Relaxed point defects in Mg4Se3S (R3m)

Each is one defect in a periodic cell, named by the atoms that it adds and removes. Nearby atoms may have rearranged, and its site needn't be the most stable one. Unless it was free, the lattice is the bulk crystal's, which may come from another functional.

One interstitial Ge atom (GeMg28S7Se21, charge +2), relaxed in r2SCAN+rVV10:
57
Lattice="-10.3502 -3.5854 0 -8.2802 7.1708 0 -2.07 -1.1951 -13.5403" pbc="T T T"
Mg -6.22 -1.216 -13.472
Mg -16.566 2.389 -13.478
Mg -12.435 2.395 -13.466
Mg -8.263 2.378 -13.508
Mg -14.504 -1.213 -13.444
Mg -10.377 -1.168 -13.423
Mg -20.663 2.396 -13.439
S -10.323 -3.563 -12.771
S -16.563 0.009 -12.79
S -12.456 0.018 -12.768
S -8.272 -0.006 -12.798
S -4.142 -0.026 -12.824
S -14.507 3.575 -12.823
S -10.34 3.568 -12.845
Mg -4.145 0.029 -10.388
Mg -10.314 3.549 -10.407
Mg -14.533 3.563 -10.386
Mg -10.331 -3.577 -10.323
Mg -16.567 0.011 -10.333
Mg -12.434 0.003 -10.321
Mg -8.276 0.006 -10.347
Se -12.416 4.769 -9.631
Se -12.423 -2.402 -9.462
Se -10.354 1.195 -9.454
Se -6.203 1.195 -9.46
Se -8.299 4.784 -9.458
Se -8.261 -2.374 -9.441
Se -14.493 1.209 -9.443
Mg -12.414 4.774 -7.174
Mg -12.419 -2.367 -6.922
Mg -8.305 -2.405 -6.905
Mg -14.534 1.212 -6.909
Mg -10.325 1.182 -6.913
Mg -6.178 1.228 -6.92
Mg -8.272 4.731 -6.919
Se -14.47 -1.174 -6.018
Se -10.353 -1.193 -5.986
Se -6.17 -1.212 -5.96
Se -16.592 2.393 -6.008
Se -12.42 2.431 -5.958
Se -8.267 2.363 -6.004
Se -10.381 5.955 -5.961
Ge -12.43 4.794 -4.282
Mg -16.486 2.334 -3.48
Mg -4.203 2.338 -3.49
Mg -8.287 2.483 -3.471
Mg -10.352 -1.197 -3.442
Mg -6.504 -1.052 -3.333
Mg -12.409 2.095 -3.334
Mg -10.095 6.144 -3.333
Se -4.167 -0.09 -2.592
Se -14.426 3.622 -2.592
Se -10.422 3.651 -2.581
Se -10.136 -3.533 -2.474
Se -12.471 -0.2 -2.474
Se -8.447 0.161 -2.457
Se -6.195 3.571 -2.542

One interstitial Ge atom (GeMg28S7Se21, charge +4), loosely relaxed in r2SCAN+rVV10:
57
Lattice="-10.3502 -3.5854 0 -8.2802 7.1708 0 -2.07 -1.1951 -13.5403" pbc="T T T"
S -10.33 -3.559 -12.883
S -16.567 -0.004 -12.89
S -12.429 -0.018 -12.908
S -8.281 -0.001 -12.909
S -4.117 -0.011 -12.909
S -10.352 3.594 -12.912
S -14.48 3.573 -12.793
Ge -14.483 3.573 -10.591
Mg -10.397 -3.628 -10.493
Mg -16.691 0.02 -10.503
Mg -12.357 -0.044 -10.517
Mg -8.191 0.059 -10.516
Mg -4.139 0.051 -10.513
Mg -10.326 3.458 -10.519
Se -8.084 -2.501 -9.569
Se -10.312 1.106 -9.565
Se -6.161 1.246 -9.561
Se -14.501 1.38 -9.583
Se -12.58 4.664 -9.575
Se -12.418 -2.397 -9.534
Se -8.373 4.784 -9.55
Mg -14.521 3.625 -7.644
Mg -12.426 -2.389 -6.998
Mg -6.325 1.152 -7.037
Mg -10.356 1.323 -7.044
Mg -8.192 4.72 -7.027
Mg -14.462 0.858 -6.727
Mg -12.15 4.98 -6.644
Mg -8.61 -2.25 -6.534
Se -6.244 -1.306 -6.169
Se -16.44 2.428 -6.176
Se -12.537 2.487 -6.19
Se -8.291 2.395 -6.085
Se -10.587 -0.971 -5.998
Se -4.214 2.125 -6.024
Se -10.078 6.061 -6.006
Mg -6.233 -1.177 -3.464
Mg -16.519 2.391 -3.468
Mg -12.438 2.398 -3.485
Mg -8.297 2.418 -3.509
Mg -10.413 -1.119 -3.406
Mg -4.175 2.334 -3.434
Mg -10.256 6.016 -3.416
Se -8.286 0.033 -2.673
Se -10.378 3.606 -2.663
Se -6.222 3.596 -2.665
Se -10.268 -3.525 -2.645
Se -4.122 -0.068 -2.632
Se -12.504 0.033 -2.63
Se -14.47 3.618 -2.642
Mg -10.317 -3.575 -0.089
Mg -12.433 0 -0.081
Mg -8.275 0.002 -0.116
Mg -4.133 0.136 -0.11
Mg -14.612 3.513 -0.111
Mg -10.224 3.499 -0.136
Mg -6.215 3.588 -0.109

One interstitial Ge atom (GeMg28S7Se21), loosely relaxed in r2SCAN+rVV10:
57
Lattice="-10.3502 -3.5854 0 -8.2802 7.1708 0 -2.07 -1.1951 -13.5403" pbc="T T T"
Mg -10.149 -1.455 -13.503
Mg -2.345 -1.274 -13.53
Mg -14.349 -1.126 -13.517
Ge -12.956 3.809 -13.465
Mg -11.492 1.8 -13.225
S -10.534 -3.749 -12.77
S -16.359 0.054 -12.753
S -8.337 0.137 -12.822
S -15.206 3.969 -12.751
S -4.216 0.169 -12.717
S -9.907 3.619 -12.712
S -12.185 -0.377 -12.64
Mg -8.297 0.03 -10.371
Mg -14.559 3.602 -10.407
Mg -10.39 -3.614 -10.338
Mg -16.541 0.03 -10.309
Mg -4.178 0.057 -10.296
Mg -10.28 3.617 -10.305
Mg -12.392 -0.092 -10.225
Se -8.339 -2.354 -9.458
Se -14.447 1.229 -9.486
Se -12.437 4.781 -9.541
Se -10.357 1.222 -9.425
Se -6.256 1.232 -9.42
Se -8.241 4.793 -9.351
Se -12.432 -2.46 -9.324
Mg -8.317 -2.343 -6.911
Mg -10.363 1.231 -6.855
Mg -14.473 1.272 -6.915
Mg -6.246 1.252 -6.861
Mg -12.418 4.817 -6.941
Mg -12.429 -2.421 -6.778
Mg -8.301 4.82 -6.8
Se -6.222 -1.164 -6.06
Se -14.5 -1.123 -6.053
Se -10.365 -1.156 -5.969
Se -16.554 2.443 -6.014
Se -12.414 2.454 -5.962
Se -8.309 2.426 -5.912
Se -10.387 5.955 -5.873
Mg -6.245 -1.137 -3.503
Mg -16.578 2.467 -3.463
Mg -4.14 2.498 -3.512
Mg -10.355 -1.156 -3.413
Mg -12.42 2.445 -3.386
Mg -8.263 2.438 -3.359
Mg -10.403 5.996 -3.259
Se -4.22 0.126 -2.641
Se -14.507 3.651 -2.577
Se -6.186 3.673 -2.558
Se -10.366 -3.542 -2.543
Se -8.282 0.032 -2.512
Se -12.417 0.053 -2.537
Se -10.356 3.587 -2.305
Mg -4.15 0.212 -0.085
Mg -14.729 3.508 -0.033
Mg -5.908 3.643 -0.014

One interstitial Ge atom (GeMg28S7Se21, charge -2), relaxed in r2SCAN+rVV10:
57
Lattice="-10.3502 -3.5854 0 -8.2802 7.1708 0 -2.07 -1.1951 -13.5403" pbc="T T T"
Mg -10.105 -1.441 -13.464
Mg -2.325 -1.161 -13.512
Mg -8.405 2.353 -13.479
Mg -14.442 -0.746 -13.443
S -10.612 -3.734 -12.756
S -4.179 0.28 -12.806
S -10.417 3.615 -12.764
Ge -15.002 3.829 -12.771
S -12.06 -0.17 -12.687
S -16.801 -0.118 -12.683
S -8.269 0.034 -12.74
Mg -10.306 -3.607 -10.362
Mg -4.138 -0.002 -10.392
Mg -16.562 0.018 -10.308
Mg -12.319 -0.041 -10.309
Mg -8.26 0.008 -10.312
Mg -14.495 3.519 -10.32
Mg -10.393 3.589 -10.323
Se -12.395 -2.43 -9.419
Se -8.303 -2.36 -9.367
Se -14.422 1.121 -9.385
Se -6.177 1.196 -9.435
Se -12.424 4.799 -9.377
Se -8.298 4.771 -9.44
Se -10.319 1.227 -9.347
Mg -12.402 -2.342 -6.885
Mg -6.139 1.201 -6.91
Mg -8.294 4.783 -6.911
Mg -8.304 -2.325 -6.838
Mg -14.414 1.28 -6.829
Mg -10.399 1.272 -6.78
Mg -12.412 4.775 -6.827
Se -16.588 2.408 -6.062
Se -8.214 2.386 -6.059
Se -6.201 -1.158 -5.984
Se -14.462 -1.129 -6
Se -10.331 6.023 -6.033
Se -10.361 -1.135 -5.925
Se -12.412 2.463 -5.771
Mg -16.721 2.389 -3.51
Mg -8.116 2.379 -3.518
Mg -10.343 6.071 -3.483
Mg -10.337 -1.088 -3.352
Mg -6.218 -1.15 -3.405
Mg -4.055 2.527 -3.443
Mg -12.408 2.634 -2.937
Se -4.129 0.119 -2.688
Se -14.757 3.648 -2.687
Se -10.058 3.703 -2.739
Se -10.408 -3.491 -2.539
Se -12.381 0.097 -2.493
Se -8.239 0.064 -2.497
Se -6.156 3.632 -2.527
S -12.36 2.979 -0.41
Mg -4.074 0.187 -0.1
Mg -10.078 3.34 -0.119
Mg -14.8 3.446 -0.031

One interstitial Ge atom (GeMg28S7Se21, charge -1, atomic moments summing to 0.5 μB), loosely relaxed in r2SCAN+rVV10:
57
Lattice="-10.3502 -3.5854 0 -8.2802 7.1708 0 -2.07 -1.1951 -13.5403" pbc="T T T"
Mg -2.506 -1.288 -13.464
Mg -14.339 -0.995 -13.519
Mg -6.165 -0.97 -13.515
Mg -10.079 -1.435 -13.449
Ge -13.144 3.945 -12.922
S -10.665 -3.727 -12.765
S -16.428 0.082 -12.776
S -8.278 0.167 -12.77
S -10.037 3.58 -12.777
S -12.143 -0.248 -12.724
S -4.213 0.348 -12.696
S -15.524 4.043 -12.739
Mg -14.488 3.651 -10.493
Mg -10.387 3.611 -10.368
Mg -10.358 -3.581 -10.35
Mg -12.386 0.003 -10.314
Mg -8.276 0.037 -10.336
Mg -16.563 0.059 -10.333
Mg -4.13 0.099 -10.294
Se -14.467 1.261 -9.512
Se -8.296 -2.349 -9.408
Se -10.346 1.237 -9.416
Se -6.225 1.26 -9.422
Se -8.298 4.795 -9.417
Se -12.419 4.866 -9.414
Se -12.387 -2.367 -9.348
Mg -8.28 -2.354 -6.874
Mg -14.478 1.245 -6.949
Mg -10.345 1.205 -6.864
Mg -6.181 1.212 -6.882
Mg -12.384 4.826 -6.866
Mg -8.298 4.796 -6.867
Mg -12.384 -2.404 -6.802
Se -6.193 -1.173 -5.986
Se -14.464 -1.142 -6.029
Se -16.559 2.408 -6.023
Se -12.413 2.42 -6.003
Se -8.253 2.391 -6.006
Se -10.328 -1.167 -5.922
Se -10.333 5.973 -5.876
Mg -8.186 2.313 -3.463
Mg -16.585 2.388 -3.464
Mg -4.091 2.415 -3.475
Mg -10.305 -1.217 -3.354
Mg -6.161 -1.213 -3.424
Mg -12.377 2.376 -3.438
Mg -10.349 5.913 -3.266
Se -4.135 0.054 -2.567
Se -14.487 3.546 -2.602
Se -10.247 3.458 -2.557
Se -6.158 3.589 -2.574
Se -10.351 -3.605 -2.488
Se -12.38 0.01 -2.537
Se -8.206 -0.047 -2.486
Mg -14.863 3.514 -0.059
Mg -9.703 3.15 -0.015
Mg -5.985 3.645 -0.007

One interstitial Ge atom (GeMg28S7Se21, charge +1, atomic moments summing to 0.5 μB), relaxed in r2SCAN+rVV10:
57
Lattice="-10.3502 -3.5854 0 -8.2802 7.1708 0 -2.07 -1.1951 -13.5403" pbc="T T T"
Mg -10.27 -1.434 -13.476
Mg -14.389 -1.192 -13.521
Mg -2.178 -1.197 -13.512
Mg -11.271 1.724 -13.532
Mg -7.996 2.525 -13.518
S -4.221 0.045 -12.754
S -8.482 0.201 -12.792
S -10.437 -3.72 -12.719
S -12.277 -0.251 -12.679
S -16.356 0.058 -12.735
S -9.995 3.635 -12.688
S -15.017 3.955 -12.735
Mg -10.388 -3.597 -10.273
Mg -16.534 0.04 -10.286
Mg -4.177 0.035 -10.306
Mg -8.343 0.065 -10.318
Mg -14.558 3.653 -10.304
Mg -12.415 -0.035 -10.242
Mg -10.299 3.61 -10.249
Se -6.251 1.226 -9.454
Se -14.464 1.259 -9.461
Se -12.429 4.792 -9.49
Se -12.453 -2.417 -9.371
Se -8.345 -2.322 -9.438
Se -10.389 1.232 -9.387
Se -8.245 4.795 -9.362
Mg -8.312 -2.347 -6.88
Mg -6.234 1.23 -6.892
Mg -14.485 1.25 -6.892
Mg -12.438 4.805 -6.901
Mg -12.443 -2.396 -6.816
Mg -10.381 1.213 -6.829
Mg -8.29 4.819 -6.816
Se -10.373 -1.175 -5.96
Se -6.227 -1.16 -6.019
Se -14.515 -1.145 -6.023
Se -16.557 2.434 -5.995
Se -8.3 2.415 -5.967
Se -12.427 2.438 -5.948
Se -10.383 5.969 -5.924
Mg -6.248 -1.159 -3.468
Mg -16.564 2.429 -3.452
Mg -8.218 2.389 -3.451
Mg -4.149 2.438 -3.482
Mg -10.356 -1.185 -3.415
Mg -12.465 2.376 -3.398
Mg -10.37 6.01 -3.367
Se -4.196 0.059 -2.566
Se -10.352 -3.575 -2.522
Se -12.427 0.001 -2.527
Se -8.295 0.029 -2.488
Se -14.502 3.628 -2.548
Se -6.202 3.632 -2.519
Se -10.348 3.549 -2.387
Ge -10.81 5.091 -0.173
Mg -4.33 0.322 -0.023
Mg -14.632 3.537 -0.013

One interstitial Ge atom (GeMg28S7Se21, charge +3, atomic moments summing to 0.7 μB), relaxed in r2SCAN+rVV10:
57
Lattice="-10.3502 -3.5854 0 -8.2802 7.1708 0 -2.07 -1.1951 -13.5403" pbc="T T T"
S -14.487 3.57 -13.016
S -10.33 -3.561 -12.862
S -16.563 0.005 -12.869
S -12.433 -0.008 -12.882
S -8.277 -0.002 -12.88
S -4.13 -0.015 -12.882
S -10.366 3.594 -12.883
Ge -14.494 3.591 -10.685
Mg -10.382 -3.598 -10.453
Mg -16.638 0.024 -10.463
Mg -12.39 -0.015 -10.47
Mg -8.23 0.042 -10.468
Mg -4.138 0.028 -10.468
Mg -10.342 3.513 -10.472
Se -10.334 1.148 -9.554
Se -6.178 1.23 -9.559
Se -8.337 4.793 -9.55
Se -12.426 -2.382 -9.52
Se -14.498 1.305 -9.48
Se -12.494 4.729 -9.46
Se -8.198 -2.432 -9.449
Mg -14.5 3.603 -7.734
Mg -12.419 -2.386 -6.979
Mg -6.306 1.12 -7.033
Mg -10.371 1.324 -7.028
Mg -8.171 4.728 -7.026
Mg -8.614 -2.233 -6.75
Mg -14.47 0.847 -6.782
Mg -12.127 4.986 -6.766
Se -6.237 -1.331 -6.181
Se -16.435 2.443 -6.182
Se -12.54 2.489 -6.187
Se -8.275 2.387 -6.094
Se -10.56 -0.982 -5.986
Se -4.213 2.126 -6.003
Se -10.073 6.052 -5.998
Mg -6.235 -1.203 -3.505
Mg -16.544 2.391 -3.505
Mg -12.441 2.394 -3.51
Mg -8.272 2.394 -3.521
Mg -10.393 -1.14 -3.408
Mg -4.17 2.35 -3.427
Mg -10.275 6.001 -3.422
Se -4.138 -0.059 -2.655
Se -14.489 3.594 -2.666
Se -10.359 3.579 -2.691
Se -10.287 -3.543 -2.62
Se -12.483 0.029 -2.618
Se -8.272 0.016 -2.649
Se -6.222 3.602 -2.641
Mg -10.248 3.51 -0.152
Mg -10.324 -3.575 -0.062
Mg -12.434 -0.001 -0.062
Mg -8.276 0.006 -0.084
Mg -4.14 0.104 -0.124
Mg -14.597 3.526 -0.13
Mg -6.218 3.593 -0.071
